Relaxed crystal structures

TmAu (Cmcm), relaxed in PBE:
{"group": "Cmcm", "cell": {"a": 3.684, "b": 10.826, "c": 4.634}, "sites": [["Tm", "4c", 0, 0.1391, 0.25], ["Au", "4c", 0, 0.4109, 0.25]]}

TmAu3 (Pmmn), relaxed in PBE:
{"group": "Pmmn", "origin": 2, "cell": {"a": 6.089, "b": 5.017, "c": 5.143}, "sites": [["Tm", "2a", 0.25, 0.25, 0.6556], ["Au", "2b", 0.25, 0.75, 0.3371], ["Au", "4f", -0.0047, 0.25, 0.1618]]}

Tm3Au4 (R-3), relaxed in PBE:
{"group": "R-3", "cell": {"a": 13.304, "c": 5.979}, "sites": [["Tm", "18f", 0.0435, 0.216, 0.2216], ["Au", "18f", 0.2703, 0.2157, 0.2947], ["Au", "3b", 0, 0, 0.5], ["Au", "3a", 0, 0, 0]]}

TmAu3 (I4/mmm), relaxed in PBE:
{"group": "I4/mmm", "cell": {"a": 4.395, "c": 8.164}, "sites": [["Tm", "2a", 0, 0, 0], ["Au", "2b", 0, 0, 0.5], ["Au", "4d", 0, 0.5, 0.25]]}

TmAu3 (Pmma), relaxed in PBE:
{"group": "Pmma", "cell": {"a": 9.797, "b": 6.282, "c": 5.117}, "sites": [["Tm", "2a", 0, 0, 0], ["Tm", "2f", 0.25, 0.5, 0.3494], ["Au", "2b", 0, 0.5, 0], ["Au", "4h", 0, 0.2503, 0.5], ["Au", "2e", 0.25, 0, 0.3483], ["Au", "4k", 0.25, 0.2485, 0.8512]]}

TmAu4 (I4/m), relaxed in PBE:
{"group": "I4/m", "cell": {"a": 6.76, "c": 4.183}, "sites": [["Tm", "2a", 0, 0, 0], ["Au", "8h", 0.1999, 0.3995, 0]]}

Tm2Au5 (C2/m), relaxed in PBE:
{"group": "C2/m", "cell": {"a": 9.627, "b": 3.99, "c": 7.331, "beta": 94.45}, "sites": [["Tm", "4i", 0.4176, 0, 0.2747], ["Au", "2a", 0, 0, 0], ["Au", "4i", 0.7048, 0, 0.1365], ["Au", "4i", 0.1374, 0, 0.4313]]}

TmAu3 (P63/mmc), relaxed in PBE:
{"group": "P6_3/mmc", "cell": {"a": 6.12, "c": 4.881}, "sites": [["Tm", "2c", "1/3", "2/3", 0.25], ["Au", "6h", 0.8361, 0.6722, 0.25]]}

TmAu3 (Cmcm), relaxed in PBE:
{"group": "Cmcm", "cell": {"a": 6.167, "b": 20.561, "c": 4.969}, "sites": [["Tm", "4c", 0, 0.0855, 0.25], ["Tm", "4c", 0, 0.3331, 0.25], ["Au", "4c", 0, 0.5812, 0.25], ["Au", "4c", 0, 0.8336, 0.25], ["Au", "8g", 0.2552, 0.2085, 0.25], ["Au", "8g", 0.248, 0.4589, 0.25]]}

TmAu3 (C2/m), relaxed in PBE:
{"group": "C2/m", "cell": {"a": 24.872, "b": 6.272, "c": 5.112, "beta": 99.1}, "sites": [["Tm", "2a", 0, 0, 0], ["Tm", "4i", 0.601, 0, 0.4187], ["Tm", "4i", 0.1981, 0, 0.1347], ["Au", "2b", 0, 0.5, 0], ["Au", "4h", 0, 0.2519, 0.5], ["Au", "4i", 0.1004, 0, 0.4188], ["Au", "8j", 0.0991, 0.249, 0.9187], ["Au", "4i", 0.6993, 0, 0.126], ["Au", "8j", 0.201, 0.2497, 0.6356]]}

TmAu2 (Imma), relaxed in PBE:
{"group": "Imma", "cell": {"a": 4.018, "b": 7.01, "c": 9.232}, "sites": [["Tm", "4e", 0, 0.25, 0.5499], ["Au", "8h", 0, 0.0361, 0.148]]}
